Relaxed structures from a DFT study of Y on Ir's site at the 1/2⟨110⟩ 60° dislocation in Ir (Fm-3m)

They can include metastable forms and reference structures, such as a clean host or a free molecule. Learned potentials proposed many of the starting structures, and made any amorphous part.

The defect in the dipole's cell (Ir629Y), relaxed in PBEsol with the first 429 atoms held:
630
Lattice="41.2196 0 -0.6772 1.2199 26.5685 0.7014 0 0 8.1259" pbc="T T T"
Ir 34.02 0.874 -0.262
Ir 29.19 1.041 -0.292
Ir 24.336 1.26 -0.314
Ir 38.848 0.854 -0.192
Ir 35.643 3.057 -0.193
Ir 30.854 3.17 -0.224
Ir 26.027 3.374 -0.24
Ir 32.51 5.323 -0.163
Ir 27.737 5.492 -0.171
Ir 22.82 5.698 -0.175
Ir 40.429 3.069 -0.131
Ir 37.247 5.254 -0.142
Ir 34.148 7.5 -0.118
Ir 38.822 7.468 -0.115
Ir 29.502 7.641 -0.119
Ir 24.94 7.872 -0.109
Ir 20.484 8.04 -0.073
Ir 35.735 9.694 -0.085
Ir 40.367 9.702 -0.11
Ir 31.114 9.81 -0.072
Ir 26.536 10.019 -0.053
Ir 37.292 11.902 -0.063
Ir 38.824 14.131 -0.053
Ir 40.341 16.377 -0.074
Ir 41.806 18.627 -0.056
Ir 16.011 7.983 0.024
Ir 32.693 11.983 -0.032
Ir 28.119 12.183 -0.007
Ir 34.266 14.157 0.003
Ir 29.71 14.351 0.036
Ir 35.823 16.353 0.028
Ir 31.289 16.51 0.081
Ir 37.31 18.581 0.092
Ir 32.864 18.65 0.14
Ir 28.342 18.902 0.157
Ir 35.217 20.875 0.216
Ir 30.177 21.048 0.21
Ir 11.497 7.925 0.259
Ir 40.238 20.882 0.269
Ir 36.831 23.016 0.337
Ir 31.897 23.159 0.285
Ir 27.056 23.379 0.269
Ir 28.732 25.497 0.338
Ir 8.376 9.992 0.387
Ir 5.27 12.09 0.448
Ir 6.76 14.384 0.36
Ir 3.665 16.476 0.445
Ir 38.463 25.213 0.425
Ir 33.594 25.281 0.363
Ir 2.274 7.549 0.544
Ir 6.922 7.704 0.468
Ir 3.773 9.811 0.503
Ir 2.172 14.21 0.516
Ir 41.779 23.073 0.463
Ir 2.463 0.949 0.604
Ir 3.997 3.19 0.607
Ir 0.762 5.301 0.563
Ir 5.506 5.436 0.586
Ir 0.671 11.952 0.553
Ir 7.292 1.122 0.678
Ir 8.803 3.365 0.669
Ir 10.305 5.602 0.677
Ir 13.699 3.519 0.879
Ir 21.9 1.357 1.022
Ir 18.641 3.585 1.041
Ir 36.431 0.846 1.119
Ir 31.609 0.943 1.074
Ir 26.766 1.15 1.052
Ir 33.252 3.097 1.143
Ir 28.447 3.265 1.122
Ir 23.597 3.489 1.104
Ir 15.245 5.711 1.092
Ir 38.034 3.048 1.187
Ir 34.88 5.274 1.2
Ir 39.614 5.263 1.228
Ir 30.131 5.398 1.186
Ir 25.317 5.599 1.183
Ir 20.22 5.746 1.175
Ir 36.484 7.469 1.239
Ir 41.159 7.496 1.235
Ir 31.819 7.558 1.235
Ir 27.206 7.746 1.238
Ir 18.258 8.008 1.315
Ir 22.705 7.995 1.259
Ir 33.421 9.737 1.276
Ir 38.051 9.682 1.26
Ir 28.818 9.905 1.289
Ir 24.265 10.141 1.319
Ir 34.992 11.925 1.309
Ir 39.591 11.913 1.266
Ir 30.401 12.073 1.334
Ir 36.546 14.123 1.334
Ir 41.104 14.159 1.255
Ir 38.084 16.353 1.338
Ir 3.972 20.985 1.343
Ir 2.131 25.277 1.271
Ir 25.842 12.299 1.363
Ir 31.987 14.239 1.375
Ir 27.432 14.466 1.405
Ir 33.558 16.403 1.414
Ir 39.549 18.618 1.397
Ir 5.482 23.209 1.39
Ir 6.988 25.452 1.382
Ir 13.752 7.978 1.495
Ir 29.015 16.632 1.451
Ir 35.088 18.574 1.476
Ir 30.62 18.785 1.506
Ir 32.638 20.94 1.566
Ir 37.769 20.859 1.583
Ir 27.77 21.151 1.564
Ir 29.471 23.274 1.63
Ir 9.222 7.81 1.74
Ir 10.664 10.097 1.656
Ir 7.565 12.187 1.735
Ir 5.95 16.577 1.71
Ir 39.316 23.04 1.737
Ir 34.341 23.053 1.656
Ir 36.027 25.218 1.743
Ir 31.159 25.386 1.703
Ir 26.309 25.604 1.682
Ir 6.079 9.893 1.807
Ir 4.466 14.286 1.794
Ir 40.907 25.24 1.843
Ir 0.049 0.886 1.904
Ir 1.602 3.119 1.934
Ir 3.131 5.362 1.928
Ir 4.603 7.618 1.871
Ir 1.461 9.747 1.895
Ir 2.972 12.011 1.86
Ir 1.386 16.41 1.887
Ir 2.84 18.652 1.851
Ir 4.875 1.031 1.997
Ir 6.399 3.274 1.99
Ir 7.892 5.521 1.958
Ir 11.224 3.461 2.081
Ir 16.165 3.555 2.34
Ir 12.782 5.647 2.277
Ir 34.02 0.874 2.447
Ir 29.19 1.041 2.416
Ir 24.336 1.26 2.395
Ir 21.138 3.581 2.435
Ir 1.477 20.935 2.418
Ir 38.848 0.854 2.517
Ir 35.643 3.057 2.515
Ir 30.854 3.17 2.485
Ir 26.027 3.374 2.469
Ir 32.51 5.323 2.546
Ir 27.737 5.492 2.538
Ir 17.706 5.741 2.507
Ir 22.82 5.698 2.534
Ir 40.429 3.069 2.577
Ir 37.247 5.254 2.567
Ir 34.148 7.5 2.59
Ir 38.822 7.468 2.594
Ir 29.502 7.641 2.589
Ir 24.94 7.872 2.6
Ir 20.484 8.04 2.636
Ir 35.735 9.694 2.624
Ir 40.367 9.702 2.598
Ir 31.114 9.81 2.636
Ir 37.292 11.902 2.645
Ir 40.341 16.377 2.635
Ir 16.011 7.983 2.732
Ir 26.536 10.019 2.656
Ir 32.693 11.983 2.677
Ir 28.119 12.183 2.702
Ir 38.824 14.131 2.655
Ir 34.266 14.157 2.712
Ir 29.71 14.351 2.745
Ir 35.823 16.353 2.737
Ir 41.806 18.627 2.653
Ir 3.046 23.114 2.665
Ir 4.559 25.355 2.693
Ir 31.289 16.51 2.79
Ir 37.31 18.581 2.8
Ir 32.864 18.65 2.849
Ir 28.342 18.902 2.866
Ir 35.217 20.875 2.925
Ir 30.177 21.048 2.919
Ir 11.497 7.925 2.968
Ir 40.238 20.882 2.977
Ir 36.831 23.016 3.045
Ir 31.897 23.159 2.993
Ir 27.056 23.379 2.977
Ir 28.732 25.497 3.046
Ir 8.376 9.992 3.096
Ir 6.76 14.384 3.069
Ir 5.106 18.754 3.079
Ir 38.463 25.213 3.134
Ir 33.594 25.281 3.072
Ir 6.922 7.704 3.177
Ir 3.773 9.811 3.212
Ir 5.27 12.09 3.156
Ir 2.172 14.21 3.225
Ir 3.665 16.476 3.154
Ir 41.779 23.073 3.171
Ir 2.463 0.949 3.312
Ir 3.997 3.19 3.316
Ir 0.762 5.301 3.272
Ir 5.506 5.436 3.295
Ir 2.274 7.549 3.253
Ir 0.671 11.952 3.262
Ir 7.292 1.122 3.386
Ir 8.803 3.365 3.377
Ir 10.305 5.602 3.386
Ir 13.699 3.519 3.587
Ir 21.9 1.357 3.731
Ir 18.641 3.585 3.749
Ir 36.431 0.846 3.828
Ir 31.609 0.943 3.783
Ir 26.766 1.15 3.761
Ir 28.447 3.265 3.831
Ir 23.597 3.489 3.813
Ir 15.245 5.711 3.801
Ir 38.034 3.048 3.895
Ir 33.252 3.097 3.852
Ir 34.88 5.274 3.908
Ir 39.614 5.263 3.937
Ir 30.131 5.398 3.894
Ir 25.317 5.599 3.892
Ir 20.22 5.746 3.883
Ir 36.484 7.469 3.947
Ir 41.159 7.496 3.944
Ir 31.819 7.558 3.943
Ir 27.206 7.746 3.947
Ir 18.258 8.008 4.023
Ir 22.705 7.995 3.968
Ir 33.421 9.737 3.985
Ir 38.051 9.682 3.968
Ir 28.818 9.905 3.998
Ir 24.265 10.141 4.028
Ir 34.992 11.925 4.018
Ir 39.591 11.913 3.974
Ir 30.401 12.073 4.043
Ir 36.546 14.123 4.043
Ir 41.104 14.159 3.963
Ir 38.084 16.353 4.047
Ir 2.131 25.277 3.98
Ir 25.842 12.299 4.071
Ir 31.987 14.239 4.084
Ir 27.432 14.466 4.114
Ir 33.558 16.403 4.122
Ir 39.549 18.618 4.106
Ir 3.972 20.985 4.051
Ir 5.482 23.209 4.098
Ir 6.988 25.452 4.091
Ir 13.752 7.978 4.203
Ir 29.015 16.632 4.16
Ir 35.088 18.574 4.184
Ir 30.62 18.785 4.215
Ir 32.638 20.94 4.275
Ir 37.769 20.859 4.292
Ir 27.77 21.151 4.273
Ir 29.471 23.274 4.339
Ir 9.222 7.81 4.449
Ir 10.664 10.097 4.365
Ir 7.565 12.187 4.444
Ir 5.95 16.577 4.419
Ir 39.316 23.04 4.446
Ir 34.341 23.053 4.365
Ir 31.159 25.386 4.411
Ir 26.309 25.604 4.39
Ir 6.079 9.893 4.516
Ir 4.466 14.286 4.503
Ir 36.027 25.218 4.452
Ir 0.049 0.886 4.613
Ir 1.602 3.119 4.642
Ir 3.131 5.362 4.637
Ir 4.603 7.618 4.579
Ir 1.461 9.747 4.604
Ir 2.972 12.011 4.569
Ir 1.386 16.41 4.595
Ir 2.84 18.652 4.56
Ir 40.907 25.24 4.552
Ir 4.875 1.031 4.705
Ir 6.399 3.274 4.699
Ir 7.892 5.521 4.667
Ir 11.224 3.461 4.79
Ir 16.165 3.555 5.048
Ir 12.782 5.647 4.985
Ir 29.19 1.041 5.125
Ir 24.336 1.26 5.103
Ir 21.138 3.581 5.144
Ir 1.477 20.935 5.127
Ir 34.02 0.874 5.156
Ir 38.848 0.854 5.226
Ir 35.643 3.057 5.224
Ir 30.854 3.17 5.194
Ir 26.027 3.374 5.178
Ir 27.737 5.492 5.246
Ir 17.706 5.741 5.216
Ir 22.82 5.698 5.243
Ir 40.429 3.069 5.286
Ir 32.51 5.323 5.254
Ir 37.247 5.254 5.275
Ir 34.148 7.5 5.299
Ir 38.822 7.468 5.302
Ir 29.502 7.641 5.298
Ir 24.94 7.872 5.308
Ir 20.484 8.04 5.344
Ir 35.735 9.694 5.333
Ir 40.367 9.702 5.307
Ir 31.114 9.81 5.345
Ir 40.341 16.377 5.343
Ir 16.011 7.983 5.441
Ir 26.536 10.019 5.365
Ir 37.292 11.902 5.354
Ir 32.693 11.983 5.385
Ir 28.119 12.183 5.411
Ir 38.824 14.131 5.364
Ir 34.266 14.157 5.42
Ir 35.823 16.353 5.446
Ir 41.806 18.627 5.361
Ir 3.046 23.114 5.374
Ir 4.559 25.355 5.402
Ir 29.71 14.351 5.454
Ir 31.289 16.51 5.499
Ir 37.31 18.581 5.509
Ir 32.864 18.65 5.557
Ir 28.342 18.902 5.574
Ir 35.217 20.875 5.634
Ir 30.177 21.048 5.628
Ir 11.497 7.925 5.676
Ir 40.238 20.882 5.686
Ir 31.897 23.159 5.702
Ir 27.056 23.379 5.686
Ir 8.376 9.992 5.804
Ir 6.76 14.384 5.778
Ir 5.106 18.754 5.788
Ir 36.831 23.016 5.754
Ir 38.463 25.213 5.842
Ir 33.594 25.281 5.78
Ir 28.732 25.497 5.755
Ir 6.922 7.704 5.885
Ir 3.773 9.811 5.921
Ir 5.27 12.09 5.865
Ir 2.172 14.21 5.933
Ir 3.665 16.476 5.862
Ir 41.779 23.073 5.88
Ir 2.463 0.949 6.021
Ir 3.997 3.19 6.024
Ir 0.762 5.301 5.981
Ir 5.506 5.436 6.003
Ir 2.274 7.549 5.961
Ir 0.671 11.952 5.971
Ir 7.292 1.122 6.095
Ir 8.803 3.365 6.086
Ir 10.305 5.602 6.094
Ir 13.699 3.519 6.296
Ir 21.9 1.357 6.439
Ir 36.431 0.846 6.537
Ir 31.609 0.943 6.492
Ir 26.766 1.15 6.47
Ir 28.447 3.265 6.539
Ir 23.597 3.489 6.521
Ir 18.641 3.585 6.458
Ir 15.245 5.711 6.509
Ir 38.034 3.048 6.604
Ir 33.252 3.097 6.561
Ir 34.88 5.274 6.617
Ir 39.614 5.263 6.645
Ir 30.131 5.398 6.603
Ir 25.317 5.599 6.6
Ir 20.22 5.746 6.592
Ir 36.484 7.469 6.656
Ir 41.159 7.496 6.652
Ir 31.819 7.558 6.652
Ir 27.206 7.746 6.655
Ir 18.258 8.008 6.732
Ir 22.705 7.995 6.677
Ir 33.421 9.737 6.694
Ir 38.051 9.682 6.677
Ir 28.818 9.905 6.707
Ir 24.265 10.141 6.737
Ir 34.992 11.925 6.726
Ir 39.591 11.913 6.683
Ir 41.104 14.159 6.672
Ir 2.131 25.277 6.689
Ir 30.401 12.073 6.752
Ir 25.842 12.299 6.78
Ir 36.546 14.123 6.752
Ir 31.987 14.239 6.792
Ir 27.432 14.466 6.823
Ir 33.558 16.403 6.831
Ir 38.084 16.353 6.755
Ir 39.549 18.618 6.814
Ir 3.972 20.985 6.76
Ir 5.482 23.209 6.807
Ir 6.988 25.452 6.799
Ir 13.752 7.978 6.912
Ir 29.015 16.632 6.869
Ir 35.088 18.574 6.893
Ir 30.62 18.785 6.923
Ir 32.638 20.94 6.983
Ir 37.769 20.859 7.001
Ir 27.77 21.151 6.981
Ir 29.471 23.274 7.048
Ir 10.664 10.097 7.074
Ir 5.95 16.577 7.128
Ir 34.341 23.053 7.074
Ir 31.159 25.386 7.12
Ir 26.309 25.604 7.099
Ir 9.222 7.81 7.158
Ir 6.079 9.893 7.224
Ir 7.565 12.187 7.153
Ir 4.466 14.286 7.211
Ir 39.316 23.04 7.155
Ir 36.027 25.218 7.16
Ir 0.049 0.886 7.322
Ir 3.131 5.362 7.346
Ir 4.603 7.618 7.288
Ir 1.461 9.747 7.313
Ir 2.972 12.011 7.277
Ir 1.386 16.41 7.304
Ir 2.84 18.652 7.269
Ir 40.907 25.24 7.261
Ir 4.875 1.031 7.414
Ir 1.602 3.119 7.351
Ir 6.399 3.274 7.407
Ir 7.892 5.521 7.376
Ir 11.224 3.461 7.498
Ir 12.782 5.647 7.694
Ir 16.165 3.555 7.757
Ir 1.477 20.935 7.836
Ir 21.138 3.581 7.852
Ir 17.706 5.741 7.925
Ir 3.046 23.114 8.083
Ir 4.559 25.355 8.11
Ir 5.106 18.754 8.497
Ir 21.999 10.228 -0.011
Ir 23.565 12.401 0.023
Ir 17.476 10.238 0.073
Ir 19.008 12.48 0.068
Ir 25.148 14.568 0.064
Ir 15.952 14.68 0.139
Ir 20.561 14.69 0.089
Ir 26.729 16.738 0.108
Ir 22.126 16.881 0.119
Ir 12.945 10.176 0.213
Ir 14.443 12.429 0.158
Ir 11.349 14.568 0.23
Ir 23.721 19.074 0.158
Ir 25.39 21.241 0.206
Ir 9.858 12.286 0.304
Ir 23.894 25.696 0.314
Ir 12.142 1.309 0.773
Ir 17.03 1.389 0.949
Ir 19.734 10.255 1.377
Ir 21.287 12.463 1.398
Ir 22.854 14.647 1.431
Ir 18.263 14.668 1.448
Ir 15.215 10.216 1.49
Ir 16.725 12.457 1.46
Ir 13.65 14.633 1.534
Ir 24.433 16.825 1.47
Ir 15.174 16.9 1.521
Ir 19.808 16.917 1.476
Ir 12 19.035 1.523
Ir 26.042 18.999 1.511
Ir 16.707 19.129 1.487
Ir 21.422 19.12 1.496
Ir 8.781 21.143 1.482
Ir 13.531 21.289 1.5
Ir 18.265 21.346 1.541
Ir 10.287 23.39 1.457
Ir 15.062 23.559 1.498
Ir 11.815 25.634 1.455
Ir 12.152 12.369 1.579
Ir 9.051 14.481 1.645
Ir 10.538 16.763 1.584
Ir 7.394 18.868 1.626
Ir 23.016 21.31 1.554
Ir 24.656 23.47 1.614
Ir 19.869 23.56 1.581
Ir 16.654 25.752 1.566
Ir 21.484 25.751 1.647
Ir 9.717 1.22 2.072
Ir 14.584 1.356 2.225
Ir 19.472 1.401 2.349
Ir 21.998 10.228 2.698
Ir 23.566 12.401 2.732
Ir 17.475 10.242 2.782
Ir 19.007 12.473 2.778
Ir 25.148 14.569 2.773
Ir 15.952 14.673 2.844
Ir 20.552 14.693 2.799
Ir 26.73 16.74 2.817
Ir 17.502 16.866 2.82
Ir 22.121 16.888 2.829
Ir 14.314 19.091 2.848
Ir 19.106 19.143 2.835
Ir 6.392 21.055 2.807
Ir 11.162 21.221 2.849
Ir 15.882 21.392 2.843
Ir 7.885 23.302 2.78
Ir 12.684 23.467 2.838
Ir 9.405 25.545 2.773
Ir 12.944 10.174 2.921
Ir 14.444 12.423 2.864
Ir 11.345 14.567 2.937
Ir 12.848 16.834 2.894
Ir 9.699 18.96 2.925
Ir 23.727 19.074 2.869
Ir 25.385 21.241 2.915
Ir 20.648 21.349 2.897
Ir 17.476 23.565 2.903
Ir 14.227 25.713 2.858
Ir 9.857 12.284 3.013
Ir 8.241 16.678 2.994
Ir 22.267 23.533 2.952
Ir 23.897 25.698 3.023
Ir 19.07 25.769 2.969
Ir 12.143 1.308 3.483
Ir 17.029 1.388 3.658
Ir 19.734 10.255 4.087
Ir 21.286 12.467 4.105
Ir 22.853 14.648 4.138
Ir 15.215 10.216 4.198
Ir 16.726 12.464 4.17
Ir 13.634 14.602 4.242
Ir 18.255 14.693 4.173
Ir 15.139 16.838 4.222
Ir 24.43 16.826 4.177
Ir 19.794 16.929 4.191
Ir 12.025 19.034 4.243
Ir 26.041 19 4.222
Y 16.711 19.141 4.215
Ir 21.396 19.122 4.219
Ir 8.785 21.142 4.189
Ir 13.546 21.28 4.214
Ir 18.318 21.411 4.243
Ir 10.287 23.389 4.164
Ir 15.075 23.536 4.222
Ir 11.817 25.632 4.163
Ir 12.153 12.37 4.287
Ir 10.543 16.767 4.292
Ir 7.394 18.867 4.335
Ir 23.01 21.307 4.263
Ir 24.655 23.469 4.322
Ir 19.899 23.591 4.292
Ir 16.651 25.747 4.274
Ir 9.052 14.481 4.354
Ir 21.485 25.752 4.356
Ir 9.717 1.22 4.78
Ir 14.583 1.356 4.934
Ir 19.471 1.401 5.057
Ir 21.998 10.228 5.406
Ir 23.565 12.401 5.441
Ir 17.475 10.242 5.491
Ir 19.008 12.472 5.483
Ir 25.148 14.569 5.481
Ir 20.552 14.693 5.507
Ir 26.73 16.739 5.525
Ir 22.121 16.888 5.536
Ir 6.393 21.055 5.515
Ir 7.885 23.302 5.489
Ir 12.684 23.467 5.545
Ir 9.405 25.546 5.481
Ir 12.944 10.174 5.63
Ir 14.444 12.422 5.577
Ir 11.346 14.566 5.649
Ir 15.951 14.672 5.558
Ir 12.849 16.834 5.607
Ir 17.5 16.866 5.577
Ir 9.699 18.959 5.629
Ir 14.314 19.091 5.605
Ir 19.104 19.147 5.597
Ir 23.727 19.073 5.573
Ir 11.162 21.22 5.557
Ir 25.385 21.241 5.624
Ir 20.648 21.349 5.611
Ir 15.884 21.392 5.605
Ir 17.477 23.564 5.616
Ir 14.226 25.712 5.562
Ir 9.857 12.284 5.722
Ir 8.241 16.678 5.703
Ir 22.266 23.533 5.665
Ir 23.897 25.698 5.732
Ir 19.071 25.769 5.681
Ir 12.144 1.309 6.194
Ir 17.029 1.389 6.367
Ir 19.734 10.255 6.797
Ir 21.287 12.464 6.812
Ir 22.854 14.647 6.846
Ir 15.215 10.215 6.908
Ir 16.726 12.456 6.879
Ir 13.65 14.633 6.95
Ir 18.261 14.667 6.892
Ir 24.433 16.824 6.884
Ir 15.175 16.899 6.919
Ir 19.808 16.918 6.903
Ir 26.041 19 6.932
Ir 16.706 19.132 6.947
Ir 21.421 19.122 6.94
Ir 8.781 21.144 6.896
Ir 13.53 21.29 6.926
Ir 18.265 21.346 6.939
Ir 10.287 23.39 6.872
Ir 15.063 23.559 6.943
Ir 11.814 25.634 6.87
Ir 12.152 12.37 6.997
Ir 10.539 16.763 7.002
Ir 7.394 18.868 7.045
Ir 12 19.034 6.967
Ir 23.017 21.31 6.972
Ir 24.656 23.469 7.031
Ir 19.869 23.56 6.998
Ir 16.654 25.752 6.983
Ir 9.052 14.481 7.063
Ir 21.485 25.751 7.067
Ir 9.716 1.219 7.489
Ir 14.58 1.36 7.643
Ir 19.469 1.399 7.766
Ir 6.393 21.056 8.224
Ir 7.885 23.302 8.198
Ir 9.404 25.545 8.189
Ir 12.855 16.837 8.313
Ir 17.488 16.915 8.264
Ir 9.706 18.96 8.339
Ir 14.364 19.094 8.288
Ir 19.051 19.142 8.28
Ir 11.155 21.227 8.266
Ir 15.902 21.34 8.287
Ir 20.641 21.345 8.317
Ir 12.676 23.47 8.254
Ir 17.475 23.557 8.323
Ir 14.23 25.706 8.273
Ir 8.238 16.678 8.411
Ir 22.26 23.531 8.371
Ir 19.07 25.764 8.388

The defect in the perfect supercell (Ir242Y), relaxed in PBEsol with the first 39 atoms held:
243
Lattice="21.1117 0 1.3543 11.7287 19.9043 1.3543 0 0 8.1259" pbc="T T T"
Ir 7.037 6.635 1.354
Ir 8.601 8.846 1.354
Ir 7.819 4.423 2.709
Ir 9.383 6.635 2.709
Ir 6.255 8.846 2.709
Ir 10.947 8.846 2.709
Ir 17.202 11.058 2.709
Ir 21.894 11.058 2.709
Ir 18.766 13.27 2.709
Ir 20.33 15.481 2.709
Ir 7.037 6.635 4.063
Ir 8.601 8.846 4.063
Ir 19.548 11.058 4.063
Ir 24.239 11.058 4.063
Ir 21.112 13.27 4.063
Ir 7.819 4.423 5.417
Ir 9.383 6.635 5.417
Ir 6.255 8.846 5.417
Ir 10.947 8.846 5.417
Ir 17.202 11.058 5.417
Ir 21.894 11.058 5.417
Ir 18.766 13.27 5.417
Ir 20.33 15.481 5.417
Ir 7.037 6.635 6.772
Ir 8.601 8.846 6.772
Ir 19.548 11.058 6.772
Ir 24.239 11.058 6.772
Ir 21.112 13.27 6.772
Ir 7.819 4.423 8.126
Ir 9.383 6.635 8.126
Ir 6.255 8.846 8.126
Ir 10.947 8.846 8.126
Ir 17.202 11.058 8.126
Ir 21.894 11.058 8.126
Ir 18.766 13.27 8.126
Ir 20.33 15.481 8.126
Ir 19.548 11.058 9.48
Ir 24.239 11.058 9.48
Ir 21.112 13.27 9.48
Ir 0.059 0.001 0.025
Ir 2.384 -0.001 1.368
Ir 7.039 0 1.355
Ir 11.717 -0.001 1.353
Ir 16.359 -0.002 1.379
Ir 3.917 2.217 1.354
Ir 8.601 2.211 1.353
Ir 13.29 2.212 1.354
Ir 17.964 2.267 1.38
Ir 5.476 4.426 1.354
Ir 10.164 4.424 1.354
Ir 14.854 4.426 1.354
Ir 11.727 6.635 1.355
Ir 16.416 6.646 1.352
Ir 13.293 8.844 1.353
Ir 10.164 11.054 1.355
Ir 14.856 11.061 1.353
Ir 11.732 13.258 1.353
Ir 13.295 15.478 1.354
Ir 0.005 0.001 2.71
Ir 4.696 0.001 2.71
Ir 9.379 0 2.71
Ir 14.035 0 2.723
Ir 18.768 0.001 2.73
Ir 1.566 2.213 2.708
Ir 6.262 2.213 2.708
Ir 10.941 2.214 2.707
Ir 15.632 2.215 2.713
Ir 20.324 2.204 2.699
Ir 3.129 4.425 2.708
Ir 12.507 4.426 2.707
Ir 21.895 4.426 2.709
Ir 17.188 4.46 2.723
Ir 4.693 6.635 2.709
Ir 14.071 6.638 2.707
Ir 18.767 6.644 2.708
Ir 23.459 6.637 2.709
Ir 20.331 8.85 2.709
Ir 25.021 8.846 2.709
Ir 15.637 8.851 2.709
Ir 7.818 11.054 2.709
Ir 12.512 11.054 2.71
Ir 26.583 11.054 2.708
Ir 9.381 13.259 2.709
Ir 14.078 13.266 2.708
Ir 23.455 13.267 2.709
Ir 28.148 13.262 2.711
Ir 10.959 15.445 2.723
Ir 15.641 15.48 2.708
Ir 25.014 15.477 2.711
Ir 29.711 15.47 2.712
Ir 31.294 17.636 2.734
Ir 12.516 17.689 2.714
Ir 17.208 17.691 2.708
Ir 21.891 17.692 2.71
Ir 26.576 17.688 2.711
Ir 2.384 0 4.05
Ir 7.041 0.001 4.062
Ir 11.724 0 4.062
Ir 16.415 -0.001 4.062
Ir 3.918 2.217 4.062
Ir 8.601 2.213 4.063
Ir 13.284 2.22 4.062
Ir 17.982 2.218 4.063
Ir 5.476 4.425 4.062
Ir 10.164 4.425 4.063
Ir 14.846 4.429 4.063
Ir 19.548 4.426 4.063
Ir 11.727 6.636 4.063
Ir 16.418 6.641 4.063
Ir 21.112 6.637 4.062
Ir 13.291 8.847 4.063
Ir 22.676 8.848 4.063
Ir 17.983 8.853 4.063
Ir 10.166 11.051 4.064
Ir 14.857 11.058 4.063
Ir 11.73 13.264 4.064
Ir 16.422 13.268 4.063
Ir 25.802 13.267 4.065
Ir 13.303 15.476 4.064
Ir 17.985 15.479 4.064
Ir 22.673 15.48 4.064
Ir 27.365 15.478 4.063
Ir 14.865 17.685 4.064
Ir 19.547 17.691 4.063
Ir 24.231 17.688 4.064
Ir 28.936 17.701 4.055
Ir 0.06 0.001 5.394
Ir 4.702 0.001 5.419
Ir 9.381 0 5.418
Ir 14.036 0.001 5.404
Ir 18.764 -0.001 5.397
Ir 1.573 2.216 5.415
Ir 6.257 2.213 5.417
Ir 10.941 2.213 5.418
Ir 15.633 2.216 5.413
Ir 20.325 2.204 5.426
Ir 3.135 4.427 5.416
Ir 12.508 4.425 5.418
Ir 21.895 4.426 5.418
Ir 17.189 4.46 5.403
Ir 4.694 6.638 5.417
Ir 14.071 6.639 5.418
Ir 18.768 6.645 5.417
Ir 23.459 6.637 5.416
Ir 20.331 8.85 5.417
Ir 25.021 8.846 5.417
Ir 15.637 8.851 5.416
Ir 7.818 11.054 5.417
Ir 12.512 11.054 5.417
Ir 26.584 11.056 5.418
Ir 9.382 13.26 5.418
Ir 14.078 13.266 5.419
Ir 23.456 13.269 5.417
Ir 28.148 13.267 5.418
Ir 10.961 15.444 5.404
Ir 15.642 15.479 5.419
Ir 25.02 15.48 5.418
Ir 29.712 15.479 5.418
Ir 12.516 17.69 5.413
Ir 17.208 17.691 5.419
Ir 21.887 17.692 5.418
Ir 26.583 17.691 5.419
Ir 31.279 17.687 5.418
Ir 17.966 2.269 6.746
Ir 2.359 0 6.772
Ir 7.037 0 6.773
Ir 11.718 0 6.774
Ir 3.912 2.214 6.771
Ir 8.6 2.211 6.771
Ir 13.29 2.213 6.771
Ir 5.476 4.425 6.771
Ir 10.162 4.424 6.772
Ir 14.854 4.426 6.772
Ir 19.55 4.434 6.769
Ir 11.727 6.635 6.771
Ir 16.416 6.647 6.773
Ir 21.112 6.642 6.769
Ir 13.293 8.844 6.773
Ir 17.984 8.85 6.771
Ir 22.678 8.85 6.772
Ir 10.164 11.054 6.772
Ir 14.855 11.061 6.774
Ir 11.733 13.258 6.775
Ir 16.422 13.269 6.772
Ir 25.802 13.267 6.771
Ir 13.295 15.479 6.773
Ir 17.985 15.48 6.772
Ir 22.673 15.479 6.772
Ir 27.365 15.479 6.772
Ir 14.859 17.692 6.773
Ir 19.548 17.693 6.773
Ir 24.231 17.688 6.772
Ir 28.936 17.701 6.783
Ir 4.702 0 8.124
Ir 9.383 0 8.125
Ir 14.061 0.001 8.127
Y 18.765 0 8.126
Ir 1.572 2.216 8.128
Ir 6.258 2.213 8.125
Ir 10.945 2.213 8.126
Ir 15.646 2.207 8.125
Ir 20.368 2.267 8.124
Ir 3.134 4.427 8.128
Ir 12.508 4.424 8.126
Ir 17.198 4.436 8.126
Ir 21.917 4.457 8.126
Ir 4.694 6.638 8.126
Ir 14.073 6.635 8.126
Ir 18.765 6.639 8.125
Ir 23.459 6.637 8.125
Ir 20.331 8.849 8.126
Ir 25.021 8.847 8.126
Ir 15.637 8.851 8.126
Ir 7.818 11.055 8.127
Ir 12.511 11.053 8.126
Ir 26.586 11.057 8.126
Ir 9.383 13.265 8.127
Ir 14.076 13.269 8.127
Ir 23.455 13.266 8.126
Ir 28.149 13.262 8.124
Ir 10.95 15.468 8.127
Ir 15.641 15.48 8.127
Ir 25.015 15.478 8.124
Ir 29.711 15.471 8.125
Ir 31.297 17.637 8.101
Ir 12.503 17.698 8.127
Ir 17.204 17.691 8.127
Ir 21.891 17.691 8.127
Ir 26.576 17.688 8.125
Ir 28.089 19.902 8.101
Ir 19.549 4.433 9.482
Ir 21.112 6.642 9.482
Ir 17.985 8.85 9.48
Ir 22.675 8.847 9.48
Ir 16.422 13.269 9.481
Ir 25.802 13.267 9.481
Ir 27.344 15.448 9.481
Ir 17.987 15.481 9.48
Ir 22.673 15.479 9.481
Ir 28.893 17.638 9.483
Ir 14.858 17.692 9.481
Ir 19.549 17.693 9.481
Ir 24.236 17.691 9.481
